Relaxed surfaces of Sn2Ba3S2O5 (P4/mmm)

Miller indices refer to the conventional cell with roughly a = 4.3 Å, c = 23.5 Å. A slab's termination, or an adsorbate's site, needn't be the most stable one. Unless it was free, the lattice is the bulk crystal's, which may come from another functional.

A (001) slab (6 Ba, 10 O, 4 S and 4 Sn atoms), relaxed in r2SCAN+rVV10 with the first 14 atoms held:
24
Lattice="4.2573 0 0 0 4.2573 0 0 0 36.6811" pbc="T T F"
O 2.129 2.129 12.446
Ba 0 0 12.461
O 2.129 0 14.468
O 0 2.129 14.468
Sn 2.129 2.129 14.468
Ba 0 0 16.476
O 2.129 2.129 16.491
O 2.129 0 18.487
O 0 2.129 18.487
Sn 2.129 2.129 18.517
Ba 0 0 20.467
S 2.129 2.129 21.037
S 0 0 23.719
Ba 2.129 2.129 24.27
S 2.129 2.129 7.892
Ba 0 0 8.508
Sn 2.129 2.129 10.413
O 2.129 0 10.453
O 0 2.129 10.453
Sn 0 0 26.263
O 2.129 0 26.253
O 0 2.129 26.253
Ba 2.129 2.129 28.202
S 0 0 28.793

A (112) slab (24 Ba, 40 O, 16 S and 16 Sn atoms), relaxed in r2SCAN+rVV10 with the first 38 atoms held:
96
Lattice="6.0208 0 0 0 24.3207 0 0 0 27.4667" pbc="T T F"
S 0 20.378 11.648
O 0 8.71 11.774
Ba 3.01 8.724 11.778
O 1.505 14.936 11.811
O 4.516 14.936 11.811
Ba 3.01 20.911 11.785
Sn 0 10.67 12.275
Sn 0 22.83 12.275
O 1.505 6.404 12.739
O 4.516 6.404 12.739
Ba 3.01 0.428 12.765
O 0 12.63 12.776
Ba 3.01 12.615 12.772
S 0 0.962 12.902
Sn 0 14.593 13.277
S 3.01 3.561 13.566
Ba 0 4.112 13.707
O 1.505 10.297 13.733
O 4.516 10.297 13.733
O 1.505 22.458 13.733
O 4.516 22.458 13.733
Ba 3.01 16.482 13.76
S 0 17.034 13.901
Sn 3.01 6.002 14.189
S 3.01 19.633 14.565
Ba 0 7.979 14.695
O 3.01 7.965 14.691
O 1.505 14.19 14.728
O 4.516 14.19 14.728
Ba 0 20.166 14.701
Sn 3.01 9.925 15.192
Sn 3.01 22.085 15.192
O 1.505 5.659 15.655
O 4.516 5.659 15.655
Ba 0 11.87 15.689
O 3.01 11.884 15.692
Ba 0 24.004 15.682
S 3.01 0.216 15.818
S 5.991 18.599 7.709
Ba 2.991 17.458 7.781
O 4.903 23.811 8.344
O 1.244 11.642 8.357
Sn 3.036 7.499 8.469
S 2.881 21.331 8.463
Ba 5.944 21.556 8.648
O 3.261 9.524 8.776
Ba 0.002 9.489 9.014
O 1.578 15.728 9.075
O 4.457 15.768 9.054
Sn 3.223 23.553 9.413
Sn 2.817 11.37 9.507
S 2.933 1.669 9.617
Ba 5.996 1.259 9.745
Ba 0.013 13.581 9.671
O 4.456 7.139 9.931
O 1.533 7.269 9.895
O 3.187 13.262 9.969
Sn 3.029 15.261 10.378
S 0.019 4.334 10.538
Ba 0.005 17.222 10.618
Ba 3.022 4.865 10.745
O 4.59 10.994 10.709
O 1.447 23.257 10.724
S 3.014 17.914 10.945
O 1.597 10.891 11.029
O 4.39 23.167 11.038
Sn 0.002 6.741 11.256
Sn 3.012 13.854 16.21
O 4.607 9.704 16.438
O 1.38 21.748 16.428
S 0.004 2.681 16.521
Ba 0.011 15.729 16.721
O 4.458 21.658 16.743
Ba 3.015 3.372 16.848
O 1.58 9.6 16.758
S 3.029 16.261 16.929
Sn 0.018 5.334 17.088
O 0.176 7.332 17.498
O 1.446 13.456 17.536
O 4.544 13.325 17.572
Ba 2.986 19.335 17.722
Ba 3.024 7.013 17.795
S 5.943 18.926 17.85
Sn 5.828 9.225 17.96
Sn 0.213 21.362 18.053
O 1.446 4.826 18.413
O 4.588 4.867 18.391
Ba 3.012 11.106 18.453
O 0.25 11.071 18.691
Ba 2.934 23.359 18.818
Sn 0.025 13.096 18.998
S 5.891 23.584 19.004
O 4.255 8.953 19.11
O 1.892 21.104 19.123
Ba 6.001 3.136 19.685
S 2.981 1.995 19.758

A (100) slab (18 Ba, 30 O, 12 S and 12 Sn atoms), relaxed in r2SCAN+rVV10 with the first 24 atoms held:
72
Lattice="4.2573 0 0 0 23.5636 0 0 0 26.4433" pbc="T T F"
Sn 0 0 12.157
O 2.129 0 12.157
S 0 2.531 12.157
Ba 0 5.783 12.157
O 2.129 7.764 12.157
Ba 0 9.774 12.157
O 2.129 11.782 12.157
Ba 0 13.79 12.157
O 2.129 15.8 12.157
Ba 0 17.781 12.157
S 0 21.033 12.157
O 0 0 14.286
Ba 2.129 1.981 14.286
S 2.129 5.213 14.286
Sn 2.129 7.733 14.286
O 0 7.764 14.286
O 2.129 9.759 14.286
O 0 11.782 14.286
Sn 2.129 11.782 14.286
O 2.129 13.805 14.286
O 0 15.8 14.286
Sn 2.129 15.83 14.286
S 2.129 18.35 14.286
Ba 2.129 21.583 14.286
S 0 2.425 7.514
S 0 21.139 7.514
Sn 0 0 7.93
Ba 0 5.787 7.875
Ba 0 17.777 7.875
O 2.129 7.686 7.98
O 2.129 15.878 7.98
O 2.129 11.782 8.059
O 2.129 0 8.165
Ba 0 9.784 8.184
Ba 0 13.779 8.184
Ba 2.129 1.986 9.872
Ba 2.129 21.577 9.872
S 2.129 5.162 9.959
O 0 7.731 10.03
Sn 2.129 7.688 10.04
O 0 15.832 10.03
Sn 2.129 15.876 10.04
S 2.129 18.402 9.959
O 0 0 10.054
O 2.129 9.732 10.068
O 0 11.782 10.096
Sn 2.129 11.782 10.09
O 2.129 13.832 10.068
O 2.129 11.782 16.328
O 2.129 7.694 16.363
Ba 0 9.763 16.4
Ba 0 13.801 16.4
O 2.129 15.87 16.363
Sn 0 0 16.472
O 2.129 0 16.52
S 0 2.538 16.545
Ba 0 5.757 16.548
Ba 0 17.807 16.548
S 0 21.026 16.545
O 0 7.812 18.282
O 0 11.782 18.3
O 0 15.751 18.282
Sn 2.129 7.774 18.423
O 2.129 9.784 18.445
Sn 2.129 11.782 18.351
O 2.129 13.78 18.445
Sn 2.129 15.79 18.423
O 0 0 18.567
Ba 2.129 1.988 18.607
Ba 2.129 21.575 18.607
S 2.129 5.37 18.929
S 2.129 18.193 18.929

A (210) slab (36 Ba, 60 O, 24 S and 24 Sn atoms), relaxed in r2SCAN+rVV10 with the first 48 atoms held:
144
Lattice="9.5196 0 0 0 23.5636 0 0 0 26.2716" pbc="T T F"
O 0.952 0 11.708
Sn 5.712 0 11.708
S 5.712 2.531 11.708
Ba 5.712 5.783 11.708
O 0.952 7.764 11.708
Ba 5.712 9.774 11.708
O 0.952 11.782 11.708
Ba 5.712 13.79 11.708
O 0.952 15.8 11.708
Ba 5.712 17.781 11.708
S 5.712 21.033 11.708
O 3.808 0 12.66
Ba 8.568 1.981 12.66
S 8.568 5.213 12.66
Sn 8.568 7.733 12.66
O 3.808 7.764 12.66
O 8.568 9.759 12.66
O 3.808 11.782 12.66
Sn 8.568 11.782 12.66
O 8.568 13.805 12.66
O 3.808 15.8 12.66
Sn 8.568 15.83 12.66
S 8.568 18.35 12.66
Ba 8.568 21.583 12.66
Sn 1.904 0 13.612
O 6.664 0 13.612
S 1.904 2.531 13.612
Ba 1.904 5.783 13.612
O 6.664 7.764 13.612
Ba 1.904 9.774 13.612
O 6.664 11.782 13.612
Ba 1.904 13.79 13.612
O 6.664 15.8 13.612
Ba 1.904 17.781 13.612
S 1.904 21.033 13.612
O 0 0 14.564
Ba 4.76 1.981 14.564
S 4.76 5.213 14.564
Sn 4.76 7.733 14.564
O 0 7.764 14.564
O 4.76 9.759 14.564
O 0 11.782 14.564
Sn 4.76 11.782 14.564
O 4.76 13.805 14.564
O 0 15.8 14.564
Sn 4.76 15.83 14.564
S 4.76 18.35 14.564
Ba 4.76 21.583 14.564
S 3.87 2.208 7.271
S 3.87 21.356 7.271
Sn 3.557 0 8.026
Ba 3.61 5.678 7.983
Ba 3.61 17.885 7.983
O 8.143 0 8.176
O 8.578 7.888 8.294
Ba 3.686 9.758 8.262
O 8.496 11.782 8.252
Ba 3.686 13.806 8.262
O 8.578 15.676 8.294
S 6.522 5.369 8.414
S 6.522 18.194 8.414
Ba 6.74 2.007 8.699
O 6.259 9.774 8.725
O 6.259 13.79 8.725
Ba 6.74 21.556 8.699
O 2.138 7.675 8.901
O 2.138 15.889 8.901
Sn 6.761 7.796 8.979
O 2.141 11.782 8.959
Sn 6.739 11.782 9.032
Sn 6.761 15.768 8.979
O 1.919 0 9.122
Ba 9.481 5.862 9.631
Ba 0.104 9.817 9.62
Ba 0.104 13.746 9.62
Ba 9.481 17.702 9.631
O 4.815 0 9.694
Sn 9.431 0 9.697
S 9.516 2.592 9.732
O 4.791 7.664 9.713
O 4.791 15.899 9.713
S 9.516 20.971 9.732
O 4.805 11.782 9.768
Ba 2.798 1.992 10.711
S 2.837 5.131 10.747
S 2.837 18.433 10.747
Ba 2.798 21.572 10.711
Sn 2.847 7.69 10.809
O 2.958 9.733 10.769
O 2.958 13.83 10.769
Sn 2.847 15.874 10.809
O 7.62 0 10.931
O 7.492 7.756 10.893
Sn 2.843 11.782 10.861
O 7.506 11.782 10.908
O 7.492 15.808 10.893
Ba 7.751 9.779 15.299
O 2.882 11.782 15.338
Ba 7.751 13.784 15.299
O 2.997 0 15.412
O 2.875 7.684 15.371
O 2.875 15.879 15.371
Sn 7.63 0 15.518
S 7.632 2.579 15.583
Ba 7.637 5.819 15.557
Ba 7.637 17.745 15.557
S 7.632 20.985 15.583
O 0.997 9.764 16.173
O 0.997 13.8 16.173
Sn 0.976 7.764 16.517
O 5.659 7.783 16.54
Sn 0.999 11.782 16.459
O 5.628 11.782 16.47
Sn 0.976 15.8 16.517
O 5.659 15.781 16.54
O 5.721 0 16.646
Ba 1.022 1.985 16.605
S 0.869 5.174 16.572
S 0.869 18.389 16.572
Ba 1.022 21.579 16.605
O 8.534 11.782 17.139
O 8.488 7.947 17.164
O 8.488 15.617 17.164
Sn 3.711 0 17.36
Ba 3.562 9.806 17.398
Ba 3.562 13.758 17.398
O 8.336 0 17.45
Ba 3.677 5.873 17.602
Ba 3.677 17.691 17.602
S 4.018 2.421 17.846
S 4.018 21.142 17.846
O 1.845 0 17.962
O 2.144 11.782 18.048
Sn 6.836 11.782 18.023
O 2.182 7.775 18.077
O 2.182 15.789 18.077
Sn 6.829 8.033 18.186
Sn 6.829 15.531 18.186
Ba 6.899 1.98 18.325
Ba 6.899 21.584 18.325
O 6.379 9.96 18.67
O 6.379 13.603 18.67
S 6.31 6.207 19.491
S 6.31 17.357 19.491
